Relaxed point defects in Be2GeSiN4 (I-4)

Each is one defect in a periodic cell, named by the atoms that it adds and removes. Nearby atoms may have rearranged, and its site needn't be the most stable one. Unless it was free, the lattice is the bulk crystal's, which may come from another functional.

Mn in place of one Ge atom (Be24Ge11MnN48Si12, charge +3), loosely relaxed in r2SCAN:
96
Lattice="-6.1724 -6.1724 -4.1331 6.1724 -6.1724 -4.1331 4.115 -4.115 8.2662" pbc="T T T"
Be -0.082 -10.218 -6.258
N -1.089 -9.28 -5.215
N 3.019 -9.3 -5.191
N 1.03 -11.397 -5.13
Mn 0.005 -12.343 -4.137
Ge -0.002 -8.211 -4.137
Ge 4.128 -8.225 -4.134
Be -2.058 -6.183 -4.134
Be 2.117 -10.226 -4.049
N -0.934 -11.323 -3.141
N 3.074 -11.244 -3.05
N 1.071 -9.303 -3.069
N -5.177 -7.162 -3.062
N -1.062 -7.144 -3.055
N 1.065 -5.203 -3.059
N 5.178 -5.178 -3.07
N 5.188 -9.293 -3.039
N 3.082 -7.137 -3.041
N -3.08 -5.199 -3.035
Si 4.141 -10.273 -2.051
Be 6.265 -8.298 -2.124
Be -2.031 -8.248 -2.09
Si -4.084 -6.237 -2.097
Si 0.001 -6.172 -2.064
Si 4.094 -6.105 -2.098
Be -2.061 -4.118 -2.055
Be 2.032 -4.097 -2.085
Be 2.135 -12.253 -2.012
Si 0.071 -10.259 -2.039
Be 2.08 -8.2 -2.046
N 3.131 -13.333 -1.105
N 5.091 -11.353 -1.074
N 0.998 -11.349 -1.075
N -0.972 -9.255 -1.102
N 3.164 -9.205 -1.065
N -3.132 -7.241 -1.068
N 0.976 -7.239 -1.08
N -0.972 -5.109 -1.077
N 3.14 -5.11 -1.065
N 0.966 -3.119 -1.081
N 5.154 -7.115 -1
Be -4.055 -8.284 -0.085
Be 4.061 -4.063 -0.089
Ge 2.046 -14.376 -0.022
Be 4.115 -12.334 -0.002
Ge 2.072 -10.27 0.022
Ge 6.186 -10.312 -0.003
Be 0.01 -8.227 0.003
Ge -2.037 -6.169 0.003
Ge 2.044 -6.181 0.003
Be 0.009 -4.121 -0.009
Ge 2.065 -2.07 -0.025
Be 4.07 -8.28 0.084
N 7.122 -7.2 0.988
N 0.991 -13.314 1.072
N 5.104 -13.334 1.096
N 3.124 -11.373 1.076
N 7.235 -11.383 1.079
N -3.131 -9.195 1.055
N 0.991 -9.202 1.074
N 5.114 -9.208 1.059
N -0.994 -7.266 1.067
N 3.109 -7.268 1.084
N 0.994 -5.094 1.071
N 3.136 -3.161 1.06
Si 2.072 -4.142 2.045
Si 2.044 -12.329 2.056
Si 6.173 -12.349 2.072
Be -0.012 -10.285 2.065
Be 4.101 -10.306 2.085
Be 8.23 -10.292 2.054
Si 6.11 -8.255 2.091
Si -2.057 -8.232 2.05
Si 2.038 -8.242 2.085
Be 4.046 -6.264 2.128
Be 0.001 -6.182 2.067
N 7.145 -9.268 3.032
N 3.05 -5.19 3.036
N 1.102 -3.074 3.045
N 1.082 -11.278 3.056
N 5.208 -11.279 3.06
N -1.098 -9.288 3.053
N 3.026 -9.296 3.063
N 1.077 -7.176 3.066
N 5.187 -7.165 3.059
Be 6.16 -10.279 4.132
Ge -0.014 -8.235 4.133
Be 2.048 -6.194 4.141
Be 6.167 -6.167 4.147
Ge 4.118 -4.129 4.13
Ge 4.095 -8.239 4.154
N 3.044 -7.148 5.216
N 5.173 -5.2 5.208
Si 4.108 -6.17 6.195
N 3.138 -5.107 7.186
Be 4.112 -4.113 8.243

Mn in place of one Ge atom (Be24Ge11MnN48Si12, charge +1, atomic moments summing to 1.9 μB), loosely relaxed in r2SCAN:
96
Lattice="-6.1724 -6.1724 -4.1331 6.1724 -6.1724 -4.1331 4.115 -4.115 8.2662" pbc="T T T"
Be -0.038 -10.271 -6.212
N 1.057 -11.33 -5.177
N -1.087 -9.284 -5.212
N 3.021 -9.298 -5.2
Mn 0.002 -12.344 -4.135
Be 2.071 -10.272 -4.093
Ge 0.002 -8.224 -4.133
Ge 4.119 -8.229 -4.133
Be -2.059 -6.177 -4.131
N -1.009 -11.292 -3.092
N 3.065 -11.251 -3.055
N 1.07 -9.308 -3.058
N -5.173 -7.156 -3.063
N -1.058 -7.144 -3.056
N 1.061 -5.203 -3.059
N 5.176 -5.189 -3.068
N 5.183 -9.304 -3.048
N 3.07 -7.139 -3.049
N -3.069 -5.201 -3.045
Be 2.077 -12.301 -2.057
Si 0.035 -10.283 -2.062
Si 4.128 -10.281 -2.061
Be -2.045 -8.237 -2.077
Be 2.067 -8.217 -2.06
Be 6.216 -8.245 -2.08
Si -4.108 -6.205 -2.075
Si 0.002 -6.172 -2.065
Si 4.113 -6.14 -2.077
Be -2.06 -4.117 -2.061
Be 2.049 -4.111 -2.073
N 3.135 -13.337 -1.094
N 0.989 -11.344 -1.073
N 5.09 -11.35 -1.075
N -0.969 -9.243 -1.092
N 3.158 -9.215 -1.072
N -3.134 -7.239 -1.077
N 0.975 -7.234 -1.078
N -0.972 -5.112 -1.076
N 3.139 -5.109 -1.077
N 0.97 -3.118 -1.08
N 5.121 -7.185 -1.045
Ge 2.052 -14.39 -0.012
Be 0 -12.341 0.005
Be 4.113 -12.342 -0.002
Ge 2.069 -10.278 0.01
Ge 6.177 -10.296 -0.001
Be -4.099 -8.241 -0.042
Be 0.005 -8.232 -0.003
Be 4.109 -8.241 0.04
Ge -2.048 -6.172 0.001
Ge 2.053 -6.175 0
Be 0.005 -4.116 -0.003
Be 4.104 -4.105 -0.045
Ge 2.064 -2.066 -0.011
N 7.189 -7.227 1.038
N 0.996 -13.314 1.073
N 5.107 -13.327 1.086
N 3.123 -11.373 1.076
N 7.233 -11.379 1.076
N -3.126 -9.196 1.064
N 0.996 -9.201 1.075
N 5.111 -9.207 1.073
N -0.996 -7.264 1.07
N 3.114 -7.263 1.078
N 0.997 -5.09 1.074
N 3.13 -3.156 1.067
Si 2.054 -12.338 2.06
Si 6.171 -12.349 2.069
Be -0.003 -10.287 2.064
Be 4.114 -10.293 2.073
Be 8.229 -10.289 2.059
Si -2.059 -8.231 2.057
Si 2.051 -8.235 2.073
Si 6.144 -8.233 2.072
Be 0.001 -6.178 2.066
Be 4.102 -6.214 2.078
Si 2.066 -4.128 2.056
N 7.145 -9.277 3.041
N 3.041 -5.183 3.044
N 1.086 -11.283 3.056
N 5.206 -11.285 3.059
N -1.092 -9.289 3.054
N 3.028 -9.291 3.062
N 1.082 -7.175 3.061
N 5.193 -7.168 3.06
N 1.095 -3.065 3.051
Be 6.17 -10.281 4.132
Ge -0.007 -8.234 4.134
Ge 4.108 -8.232 4.142
Be 2.056 -6.182 4.133
Ge 4.116 -4.12 4.128
N 3.049 -7.146 5.212
N 5.173 -5.199 5.207
Si 4.113 -6.173 6.196
N 3.139 -5.113 7.186
Be 4.114 -4.116 8.255

Mn in place of one Ge atom (Be24Ge11MnN48Si12, charge -1, atomic moments summing to 3.7 μB), loosely relaxed in r2SCAN:
96
Lattice="-6.1724 -6.1724 -4.1331 6.1724 -6.1724 -4.1331 4.115 -4.115 8.2662" pbc="T T T"
Be 0.014 -10.324 -6.196
N 1.145 -11.279 -5.273
N -1.083 -9.306 -5.21
N 3.034 -9.288 -5.218
Be 2.056 -14.368 -4.12
Be 2.049 -10.318 -4.146
Ge 0.004 -8.25 -4.135
Ge 4.107 -8.229 -4.132
N 3.066 -11.258 -3.055
N 1.051 -9.341 -3.058
N 5.175 -9.318 -3.068
N -1.052 -7.153 -3.065
N -5.165 -7.145 -3.072
N 3.025 -7.143 -3.083
N -3.025 -5.212 -3.084
N 1.055 -5.202 -3.061
N 5.169 -5.205 -3.071
N 1.128 -13.417 -2.991
Be 2.063 -12.344 -2.06
Si -0.021 -10.322 -2.07
Si 4.119 -10.283 -2.071
Be -2.051 -8.234 -2.065
Be 2.05 -8.239 -2.076
Be 6.161 -8.195 -2.064
Si -4.103 -6.172 -2.077
Si 0.001 -6.179 -2.073
Si 4.104 -6.18 -2.079
Be -2.056 -4.12 -2.073
Be 2.057 -4.118 -2.071
N 3.17 -13.341 -1.059
N 0.975 -11.35 -1.062
N 5.094 -11.335 -1.074
N -0.968 -9.226 -1.068
N 3.139 -9.233 -1.08
N -3.126 -7.238 -1.084
N 0.971 -7.234 -1.077
N 5.029 -7.242 -1.141
N -0.968 -5.118 -1.081
N 3.13 -5.109 -1.088
N 0.972 -3.118 -1.083
Ge 2.062 -14.403 -0.008
Be 4.127 -12.342 0.002
Ge -2.059 -10.284 0
Ge 2.059 -10.288 0
Ge 6.176 -10.267 0.004
Be 0.002 -8.233 -0.001
Be 4.123 -8.203 -0.014
Ge -2.059 -6.172 -0.001
Ge 2.06 -6.17 -0.002
Mn 6.172 -6.172 0.001
Be -0.001 -4.114 -0.004
Be 4.12 -4.148 0.01
Ge 2.061 -2.062 -0.004
Be 0.002 -0.002 0.001
N 1.002 -13.318 1.074
N 5.121 -13.314 1.069
N 3.124 -11.373 1.078
N 7.229 -11.366 1.078
N -3.108 -9.2 1.085
N 0.999 -9.204 1.079
N 5.12 -9.179 1.077
N -0.993 -7.256 1.078
N 3.109 -7.258 1.077
N 0.997 -5.082 1.076
N 5.044 -5.097 1.143
N 3.113 -3.142 1.078
Si 2.068 -12.356 2.064
Si 6.174 -12.347 2.063
Be 0.003 -10.291 2.066
Be 4.124 -10.28 2.061
Be 8.229 -10.281 2.07
Si -2.049 -8.228 2.073
Si 2.057 -8.228 2.063
Si 6.193 -8.194 2.062
Be 0.002 -6.167 2.07
Be 4.109 -6.168 2.076
Si 2.052 -4.106 2.072
N 1.094 -11.294 3.05
N 5.194 -11.292 3.049
N 3.035 -9.288 3.049
N -1.076 -9.293 3.058
N 7.141 -9.29 3.059
N 1.086 -7.171 3.057
N 5.197 -7.166 3.069
N 3.004 -5.166 3.078
N 1.085 -3.037 3.059
Be 2.07 -10.294 4.12
Be 6.163 -10.288 4.12
Ge 0.009 -8.235 4.139
Ge 4.116 -8.229 4.131
Be 2.05 -6.167 4.138
Be 6.174 -6.173 4.135
N 3.054 -7.143 5.208
N 5.174 -5.201 5.212
Si 4.113 -6.172 6.199
N 3.143 -5.115 7.19

Mn in place of one Ge atom (Be24Ge11MnN48Si12, charge -3, atomic moments summing to 4.1 μB), loosely relaxed in r2SCAN:
96
Lattice="-6.1724 -6.1724 -4.1331 6.1724 -6.1724 -4.1331 4.115 -4.115 8.2662" pbc="T T T"
Be 0.001 -12.343 -8.252
Be 0.024 -10.313 -6.185
N 1.161 -11.193 -5.292
N -1.089 -9.286 -5.212
N 3.053 -9.266 -5.221
Be 2.033 -10.311 -4.157
Be 2.049 -14.381 -4.101
Ge -4.121 -8.215 -4.116
Ge 0.003 -8.244 -4.126
Ge 4.118 -8.22 -4.118
Be 2.052 -6.182 -4.136
N 3.049 -11.263 -3.06
N 1.058 -9.322 -3.056
N 5.175 -9.342 -3.082
N -5.18 -7.132 -3.057
N -1.063 -7.149 -3.063
N 3.023 -7.146 -3.078
N -3.024 -5.208 -3.085
N 1.059 -5.202 -3.059
N 5.177 -5.21 -3.058
N 1.164 -13.504 -2.979
Be 2.033 -12.372 -2.095
Si -0.035 -10.31 -2.093
Si 4.108 -10.292 -2.082
Be -2.063 -8.222 -2.062
Be 2.047 -8.239 -2.081
Be 6.143 -8.205 -2.052
Si 0.002 -6.18 -2.078
Si 4.129 -6.21 -2.059
Si -4.128 -6.139 -2.054
Be -2.056 -4.115 -2.077
Be 2.067 -4.123 -2.071
N 5.01 -7.329 -1.157
N 0.956 -11.354 -1.076
N 5.092 -11.338 -1.08
N 3.12 -9.254 -1.086
N -0.964 -9.202 -1.053
N -3.139 -7.228 -1.08
N 0.973 -7.228 -1.073
N -0.97 -5.122 -1.085
N 3.138 -5.115 -1.09
N 0.975 -3.113 -1.078
N 3.171 -13.35 -1.049
Be 4.125 -12.342 0.002
Ge -2.048 -10.286 0.002
Ge 2.041 -10.303 -0.003
Ge 6.173 -10.274 0.009
Be 0.004 -8.225 0.008
Be 4.139 -8.215 -0.025
Ge -2.068 -6.174 0.008
Ge 2.071 -6.172 0.006
Mn 6.166 -6.173 0.009
Be -0.002 -4.12 -0.004
Be 4.124 -4.133 0.027
N 0.997 -13.324 1.074
N 5.122 -13.295 1.055
N 3.12 -11.371 1.074
N 7.241 -11.363 1.076
N -3.094 -9.218 1.09
N 0.998 -9.204 1.08
N 5.111 -9.204 1.082
N -0.991 -7.252 1.083
N 3.122 -7.262 1.073
N 0.999 -5.084 1.073
N 3.1 -3.123 1.082
N 5.004 -5.01 1.153
Si 6.205 -8.207 2.041
Be 4.142 -6.148 2.037
Si 2.062 -12.351 2.058
Si 6.179 -12.341 2.057
Be 0.008 -10.29 2.06
Be 4.128 -10.285 2.05
Be 8.236 -10.284 2.067
Si -2.052 -8.229 2.07
Si 2.063 -8.223 2.053
Be 0.004 -6.166 2.062
Si 2.055 -4.106 2.069
N 1.087 -11.29 3.049
N 5.192 -11.293 3.047
N 3.036 -9.285 3.049
N -1.072 -9.29 3.061
N 7.137 -9.311 3.078
N 1.091 -7.168 3.054
N 5.206 -7.17 3.057
N 3.007 -5.165 3.079
N 1.083 -3.052 3.057
Be 2.064 -10.29 4.127
Ge 0.013 -8.228 4.148
Ge 4.127 -8.224 4.131
Ge 8.234 -8.245 4.138
Be 2.058 -6.162 4.14
Be 6.176 -6.179 4.128
N 3.057 -7.145 5.205
N 5.188 -5.205 5.208
Si 4.119 -6.17 6.191
N 3.156 -5.114 7.191

Mn in place of one Ge atom (Be24Ge11MnN48Si12, charge -2, atomic moments summing to 4.5 μB), loosely relaxed in r2SCAN:
96
Lattice="-6.1724 -6.1724 -4.1331 6.1724 -6.1724 -4.1331 4.115 -4.115 8.2662" pbc="T T T"
Be 0.004 -12.342 -8.255
Be 0.024 -10.312 -6.187
N 1.159 -11.19 -5.296
N -1.09 -9.29 -5.214
N 3.052 -9.269 -5.223
Be 2.038 -10.304 -4.162
Be 2.043 -14.38 -4.106
Mn 0.001 -12.344 -4.134
Ge 0.001 -8.251 -4.134
Ge -4.122 -8.219 -4.125
Ge 4.115 -8.223 -4.126
Be 2.055 -6.181 -4.136
N 3.052 -11.262 -3.059
N 1.056 -9.322 -3.054
N 5.173 -9.34 -3.083
N -5.174 -7.133 -3.062
N -1.054 -7.149 -3.063
N 3.028 -7.146 -3.077
N -3.023 -5.209 -3.086
N 1.053 -5.203 -3.058
N 5.173 -5.209 -3.061
Be 2.034 -12.373 -2.082
Si -0.037 -10.305 -2.083
Si 4.109 -10.289 -2.078
Be -2.061 -8.223 -2.059
Be 2.052 -8.239 -2.076
Be 6.149 -8.205 -2.051
Si 0 -6.179 -2.069
Si 4.131 -6.208 -2.054
Si -4.129 -6.138 -2.053
Be -2.056 -4.116 -2.074
Be 2.066 -4.124 -2.067
N 5.014 -7.327 -1.158
N 3.17 -13.349 -1.051
N 0.958 -11.351 -1.074
N 5.092 -11.336 -1.08
N 3.123 -9.251 -1.084
N -0.964 -9.2 -1.05
N -3.141 -7.227 -1.082
N 0.974 -7.229 -1.074
N -0.971 -5.12 -1.081
N 3.141 -5.113 -1.087
N 0.975 -3.117 -1.08
Be 4.124 -12.341 -0.003
Ge -2.049 -10.283 -0.005
Ge 2.045 -10.299 -0.01
Ge 6.174 -10.269 0.001
Be 0.001 -8.224 0.005
Be 4.134 -8.219 -0.028
Ge -2.071 -6.172 0
Ge 2.074 -6.171 -0.004
Be -0.001 -4.12 -0.007
Be 4.128 -4.135 0.024
N 0.999 -13.321 1.073
N 5.125 -13.29 1.053
N 3.114 -11.373 1.074
N 7.235 -11.363 1.075
N -3.092 -9.216 1.089
N 1 -9.202 1.079
N 5.112 -9.204 1.083
N 3.116 -7.262 1.074
N -0.997 -7.249 1.082
N 1.004 -5.086 1.073
N 3.099 -3.124 1.081
N 7.325 -7.332 1.158
N 5.015 -5.015 1.156
Be 4.137 -6.147 2.048
Si 2.061 -12.354 2.062
Si 6.178 -12.341 2.062
Be 0.005 -10.289 2.067
Be 4.123 -10.286 2.057
Be 8.234 -10.283 2.073
Si -2.051 -8.23 2.075
Si 2.064 -8.227 2.061
Si 6.207 -8.216 2.052
Be 0.002 -6.165 2.067
Si 2.055 -4.106 2.072
N 1.088 -11.291 3.05
N 3.035 -9.29 3.049
N 5.192 -11.294 3.052
N -1.072 -9.291 3.06
N 7.138 -9.315 3.08
N 1.091 -7.169 3.053
N 5.205 -7.174 3.059
N 3.008 -5.166 3.078
N 1.085 -3.05 3.057
Be 2.066 -10.29 4.125
Ge 0.011 -8.23 4.141
Ge 4.124 -8.228 4.123
Ge 8.233 -8.244 4.132
Be 2.056 -6.162 4.135
Be 6.174 -6.179 4.122
N 3.062 -7.142 5.204
N 5.181 -5.206 5.208
Si 4.119 -6.172 6.197
N 3.155 -5.114 7.193

Mn in place of one Ge atom (Be24Ge11MnN48Si12, atomic moments summing to 2.8 μB), loosely relaxed in r2SCAN:
96
Lattice="-6.1724 -6.1724 -4.1331 6.1724 -6.1724 -4.1331 4.115 -4.115 8.2662" pbc="T T T"
Be -0.016 -10.293 -6.221
N 1.063 -11.305 -5.259
N -1.082 -9.296 -5.212
N 3.018 -9.3 -5.212
Be 2.044 -14.385 -4.146
Be 2.04 -10.301 -4.125
Ge 0.002 -8.238 -4.131
Ge 4.11 -8.237 -4.137
Be -2.053 -6.177 -4.137
Be 2.053 -6.174 -4.135
N 3.052 -11.256 -3.057
N 1.061 -9.322 -3.052
N 5.178 -9.321 -3.069
N -5.166 -7.159 -3.085
N -1.057 -7.149 -3.058
N 3.054 -7.146 -3.064
N -3.054 -5.206 -3.066
N 1.061 -5.207 -3.055
N 5.174 -5.194 -3.084
N -1.042 -11.283 -3.003
Be 2.055 -12.321 -2.051
Si 4.12 -10.284 -2.073
Be -2.051 -8.234 -2.066
Be 2.062 -8.226 -2.067
Be 6.192 -8.228 -2.092
Si -4.121 -6.188 -2.088
Si 0.002 -6.178 -2.066
Si 4.126 -6.165 -2.089
Be -2.063 -4.122 -2.068
Be 2.061 -4.12 -2.07
Si 0.013 -10.293 -2.045
N 3.146 -13.334 -1.08
N 0.987 -11.337 -1.05
N 5.09 -11.341 -1.079
N -0.969 -9.224 -1.068
N 3.157 -9.218 -1.078
N -3.147 -7.233 -1.081
N 0.977 -7.232 -1.074
N 5.117 -7.219 -1.128
N -0.973 -5.118 -1.08
N 3.154 -5.118 -1.082
N 0.974 -3.124 -1.085
Ge 2.054 -14.394 -0.013
Be 0.001 -12.34 0.012
Be 4.118 -12.339 -0.004
Ge 2.074 -10.274 0.012
Ge 6.175 -10.282 0
Be 0.004 -8.225 0.004
Be 4.136 -8.215 0.007
Ge -2.063 -6.171 -0.003
Ge 2.067 -6.174 -0.001
Mn 6.17 -6.169 -0.001
Be 0.004 -4.121 -0.008
Be 4.132 -4.135 -0.011
Ge 2.071 -2.073 -0.014
N 1.001 -13.317 1.076
N 5.111 -13.316 1.069
N 3.128 -11.372 1.079
N 7.228 -11.373 1.077
N -3.127 -9.19 1.076
N 1.003 -9.196 1.08
N 5.115 -9.194 1.077
N -1 -7.254 1.073
N 3.126 -7.258 1.079
N 7.215 -7.228 1.119
N 1.003 -5.088 1.072
N 3.129 -3.156 1.074
Si 2.065 -12.347 2.062
Si 6.168 -12.348 2.063
Be 0.002 -10.286 2.065
Be 4.12 -10.287 2.069
Be 8.223 -10.285 2.065
Si -2.058 -8.224 2.065
Si 2.062 -8.227 2.069
Si 6.159 -8.218 2.081
Be 0.002 -6.17 2.064
Be 4.12 -6.188 2.089
Si 2.061 -4.119 2.066
N -1.085 -9.288 3.05
N 1.093 -11.289 3.051
N 5.2 -11.29 3.058
N 3.032 -9.289 3.058
N 7.139 -9.289 3.056
N 1.087 -7.169 3.056
N 5.193 -7.171 3.082
N 3.026 -5.175 3.064
N 1.088 -3.053 3.051
Ge 0 -8.231 4.13
Ge 4.109 -8.234 4.146
Be 2.053 -6.174 4.137
Ge 4.109 -4.109 4.135
N 3.049 -7.146 5.214
N 5.17 -5.196 5.213
Si 4.113 -6.174 6.199
N 3.136 -5.117 7.185
Be 4.115 -4.118 8.251

Mn in place of one Ge atom (Be24Ge11MnN48Si12, charge +2, atomic moments summing to 1 μB), loosely relaxed in r2SCAN:
96
Lattice="-6.1724 -6.1724 -4.1331 6.1724 -6.1724 -4.1331 4.115 -4.115 8.2662" pbc="T T T"
Be -0.058 -10.246 -6.227
N 1.025 -11.37 -5.174
N -1.09 -9.281 -5.209
N 3.018 -9.301 -5.194
Mn 0.003 -12.342 -4.135
Be 2.097 -10.239 -4.06
Ge -0.001 -8.215 -4.132
Ge 4.122 -8.225 -4.13
Be -2.061 -6.177 -4.13
N -0.966 -11.325 -3.091
N 3.069 -11.244 -3.051
N 1.072 -9.302 -3.059
N -5.175 -7.159 -3.06
N -1.062 -7.143 -3.054
N 1.061 -5.2 -3.059
N 5.176 -5.181 -3.066
N 5.186 -9.297 -3.043
N 3.074 -7.136 -3.044
N -3.075 -5.201 -3.039
Si 4.137 -10.276 -2.055
Be 6.236 -8.267 -2.094
Be -2.037 -8.241 -2.08
Be 2.071 -8.205 -2.053
Si -4.094 -6.221 -2.082
Si 0 -6.17 -2.065
Si 4.1 -6.119 -2.085
Be -2.062 -4.119 -2.057
Be 2.04 -4.105 -2.076
Be 2.102 -12.281 -2.041
Si 0.052 -10.267 -2.049
N 3.133 -13.333 -1.096
N 0.994 -11.344 -1.074
N 5.09 -11.35 -1.071
N -0.969 -9.246 -1.094
N 3.163 -9.206 -1.068
N -3.13 -7.241 -1.071
N 0.974 -7.233 -1.077
N -0.972 -5.11 -1.074
N 3.136 -5.106 -1.069
N 0.966 -3.118 -1.079
N 5.155 -7.143 -1.045
Be -4.069 -8.266 -0.071
Be 4.075 -4.082 -0.071
Ge 2.048 -14.382 -0.016
Be -0.004 -12.339 0.01
Be 4.113 -12.34 0.001
Ge 2.071 -10.273 0.017
Ge 6.181 -10.302 0.002
Be 0.005 -8.23 0
Ge -2.043 -6.17 0.004
Ge 2.046 -6.177 0.003
Be 0.006 -4.116 -0.004
Ge 2.064 -2.07 -0.015
Be 4.085 -8.267 0.071
N 7.148 -7.192 1.039
N 0.993 -13.312 1.074
N 5.104 -13.329 1.092
N 3.122 -11.373 1.077
N 7.232 -11.381 1.081
N -3.131 -9.193 1.061
N 0.993 -9.202 1.076
N 5.109 -9.209 1.069
N -0.996 -7.263 1.072
N 3.111 -7.266 1.081
N 0.995 -5.091 1.075
N 3.135 -3.161 1.067
Si 2.049 -12.333 2.061
Si 6.169 -12.349 2.073
Be -0.01 -10.285 2.066
Be 4.109 -10.298 2.08
Be 8.226 -10.288 2.059
Si -2.059 -8.229 2.057
Si 2.042 -8.237 2.08
Si 6.126 -8.246 2.081
Be 0 -6.179 2.069
Be 4.077 -6.234 2.096
Si 2.068 -4.136 2.054
N 7.143 -9.272 3.04
N 3.044 -5.187 3.044
N 1.082 -11.28 3.058
N 5.205 -11.282 3.062
N -1.097 -9.288 3.055
N 3.025 -9.292 3.062
N 1.078 -7.174 3.065
N 5.189 -7.167 3.06
N 1.1 -3.068 3.052
Be 6.166 -10.279 4.134
Ge -0.012 -8.233 4.135
Ge 4.098 -8.236 4.149
Be 2.052 -6.186 4.139
Ge 4.117 -4.124 4.128
N 3.045 -7.146 5.216
N 5.171 -5.199 5.21
Si 4.108 -6.17 6.198
N 3.136 -5.109 7.188
Be 4.111 -4.114 8.251
